Relaxed structures: Cmcm ZrSi2(001) on P63/mmc Mg(10-11)

2 cells of ZrSi2(001) on 3 of Mg(10-11), with [100] along [1-10-1]; the film is strained by +3.1% and −1.1% in the plane and −0.6% along its normal. The learned potential PET-MAD placed the film on the substrate, for up to three pairs of terminations. DFT then relaxed up to 6 Å on each side of the interface, with the rest of the substrate held and the rest of the film rigid, and the same atoms of each slab alone.

The interface (30 Mg, 28 Si and 14 Zr atoms), relaxed in r2SCAN+rVV10:
72
Lattice="-4.7126 -5.9012 0 4.7126 -5.9012 0 0 0 38.4" pbc="T T F"
Mg 0.004 -10.304 7.691
Mg -1.567 -4.403 7.691
Mg 1.575 -4.403 7.691
Mg -3.138 -7.115 8.037
Mg 0.004 -7.115 8.037
Mg 3.145 -7.115 8.037
Mg -1.567 -8.97 10.074
Mg 1.575 -8.971 10.074
Mg 0.004 -3.069 10.074
Mg 0.001 -11.716 10.495
Mg -1.57 -5.815 10.495
Mg 1.572 -5.815 10.495
Mg -3.142 -7.667 12.502
Mg 0 -7.667 12.502
Mg 3.142 -7.667 12.502
Mg -3.142 -4.507 12.904
Mg 0 -4.507 12.904
Mg 3.142 -4.507 12.904
Mg 1.607 -6.358 14.944
Mg -1.549 -6.306 14.93
Mg 0.059 -0.442 15.099
Mg -0.032 -9.125 15.278
Mg 1.494 -3.238 15.315
Mg -1.671 -3.191 15.366
Mg 0.028 -4.974 17.316
Mg 3.196 -4.97 17.429
Mg -1.833 -7.797 17.505
Mg 1.265 -7.778 17.677
Mg -3.083 -4.851 17.816
Mg -0.438 -1.857 17.933
Si -0.171 -9.3 19.629
Si -3.398 -6.791 19.617
Si -1.12 -3.848 19.561
Si 2.264 -6.32 19.758
Zr 1.718 -3.617 19.808
Zr -0.583 -6.552 19.87
Zr -3.038 -4.729 21.441
Si 1.177 -7.877 21.474
Si 3.527 -4.906 21.466
Si -0.015 -4.617 21.548
Zr -0.66 -1.781 21.46
Si -2.334 -7.616 21.556
Si -0.035 -9.36 23.304
Si -3.612 -6.659 23.319
Zr -0.56 -6.582 23.34
Si 2.325 -6.413 23.301
Si -1.27 -3.7 23.326
Zr 1.788 -3.637 23.347
Si 1.161 -7.863 25.159
Si -2.348 -7.59 25.161
Si 3.517 -4.913 25.159
Zr -3.039 -4.724 25.16
Si 0.008 -4.64 25.161
Zr -0.682 -1.773 25.16
Si -0.038 -9.357 26.943
Si 2.318 -6.407 26.943
Si -3.625 -6.652 26.988
Zr -0.554 -6.59 26.958
Si -1.269 -3.701 26.988
Zr 1.802 -3.64 26.958
Si 1.158 -7.865 28.827
Si -2.365 -7.571 28.785
Si 3.514 -4.914 28.827
Si -0.009 -4.621 28.785
Zr -3.013 -4.735 28.865
Zr -0.657 -1.784 28.865
Si -0.123 -9.288 30.448
Si 2.234 -6.338 30.448
Zr -0.576 -6.558 30.534
Zr 1.78 -3.608 30.534
Si -3.367 -6.798 30.769
Si -1.011 -3.847 30.769

The strained slab of Cmcm ZrSi2(001) alone (28 Si and 14 Zr atoms), relaxed in r2SCAN+rVV10:
42
Lattice="-4.7126 -5.9012 0 4.7126 -5.9012 0 0 0 25.6" pbc="T T F"
Si -3.378 -6.808 7.219
Si -1.022 -3.858 7.219
Si -0.098 -9.314 7.443
Zr -0.605 -6.559 7.408
Si 2.258 -6.363 7.443
Zr 1.752 -3.608 7.408
Si 1.155 -7.875 9.061
Si 3.511 -4.924 9.061
Zr -2.988 -4.747 9.094
Zr -0.632 -1.796 9.094
Si -2.334 -7.605 9.168
Si 0.023 -4.654 9.168
Si -0.031 -9.356 10.957
Si -3.591 -6.668 10.953
Zr -0.565 -6.581 10.989
Si 2.326 -6.405 10.957
Si -1.235 -3.718 10.953
Zr 1.791 -3.63 10.989
Si 1.165 -7.86 12.798
Si -2.344 -7.587 12.799
Si 3.521 -4.91 12.798
Zr -3.034 -4.721 12.799
Si 0.013 -4.637 12.799
Zr -0.678 -1.77 12.799
Si -0.034 -9.354 14.582
Si -3.621 -6.649 14.627
Zr -0.55 -6.587 14.597
Si 2.322 -6.404 14.582
Si -1.265 -3.698 14.627
Zr 1.806 -3.637 14.597
Si -2.361 -7.568 16.424
Si -0.005 -4.618 16.424
Si 1.162 -7.862 16.465
Si 3.518 -4.911 16.465
Zr -3.009 -4.732 16.504
Zr -0.653 -1.781 16.504
Si -0.118 -9.285 18.087
Si 2.238 -6.335 18.087
Zr -0.572 -6.555 18.173
Zr 1.784 -3.605 18.173
Si -3.363 -6.795 18.408
Si -1.007 -3.844 18.408
